Relaxed structures from a DFT study of Ruddlesden-Popper Sr3Hf2O7; (001) film at -2% biaxial strain

They can include metastable forms, forms that only their symmetry keeps from distorting, and reference structures, such as a clean host or a free molecule. Many lattices were held, and may come from another functional. Learned potentials proposed many of the starting structures, and made any amorphous part.

A crystal, started in the Ruddlesden–Popper n = 2 structure (Sr3Hf2O7), loosely relaxed in PBEsol while clamped as a (001) film:
{"group": "Cmc2_1", "cell": {"a": 21.183, "b": 5.655, "c": 5.655}, "sites": [["Hf", "8b", 0.0984, 0.2508, 0.0093], ["O", "4a", 0, 0.3028, 0.9966], ["O", "8b", 0.0874, 0.0503, 0.31], ["O", "8b", 0.107, 0.4482, 0.7078], ["O", "8b", 0.1962, 0.2035, 0.0231], ["Sr", "4a", 0, 0.2501, 0.5349], ["Sr", "8b", 0.1896, 0.241, 0.4867]]}

A crystal, started in the Ruddlesden–Popper n = 2 structure (Sr3Hf2O7), relaxed in PBEsol while clamped as a (001) film:
{"group": "C2/c", "cell": {"a": 21.262, "b": 5.655, "c": 5.655, "beta": 90.43}, "sites": [["Hf", "8f", 0.0983, 0.2501, 0.7492], ["O", "4e", 0, 0.2865, 0.75], ["O", "8f", 0.0907, 0.0547, 0.0551], ["O", "8f", 0.1033, 0.4442, 0.4448], ["O", "8f", 0.1961, 0.2145, 0.7633], ["Sr", "4e", 0, 0.2565, 0.25], ["Sr", "8f", 0.1893, 0.2396, 0.2383]]}

A crystal, started in the Ruddlesden–Popper n = 2 structure (Sr3Hf2O7), relaxed in r2SCAN+rVV10 while clamped as a (001) film:
{"group": "C2/c", "cell": {"a": 21.363, "b": 5.653, "c": 5.653, "beta": 90.26}, "sites": [["Hf", "8f", 0.0981, 0.2501, 0.7495], ["O", "4e", 0, 0.2745, 0.75], ["O", "8f", 0.0927, 0.0549, 0.055], ["O", "8f", 0.1008, 0.4443, 0.4446], ["O", "8f", 0.1959, 0.2268, 0.757], ["Sr", "4e", 0, 0.2546, 0.25], ["Sr", "8f", 0.1892, 0.2429, 0.2435]]}

A crystal, started in the Ruddlesden–Popper n = 2 structure (Sr3Hf2O7), relaxed in LDA while clamped as a (001) film:
{"group": "C2/c", "cell": {"a": 21.098, "b": 5.605, "c": 5.605, "beta": 90.48}, "sites": [["Hf", "8f", 0.0983, 0.2501, 0.7489], ["O", "4e", 0, 0.2864, 0.75], ["O", "8f", 0.0908, 0.0569, 0.0569], ["O", "8f", 0.1031, 0.4416, 0.4419], ["O", "8f", 0.1963, 0.2146, 0.7635], ["Sr", "4e", 0, 0.2566, 0.25], ["Sr", "8f", 0.1894, 0.2394, 0.2382]]}
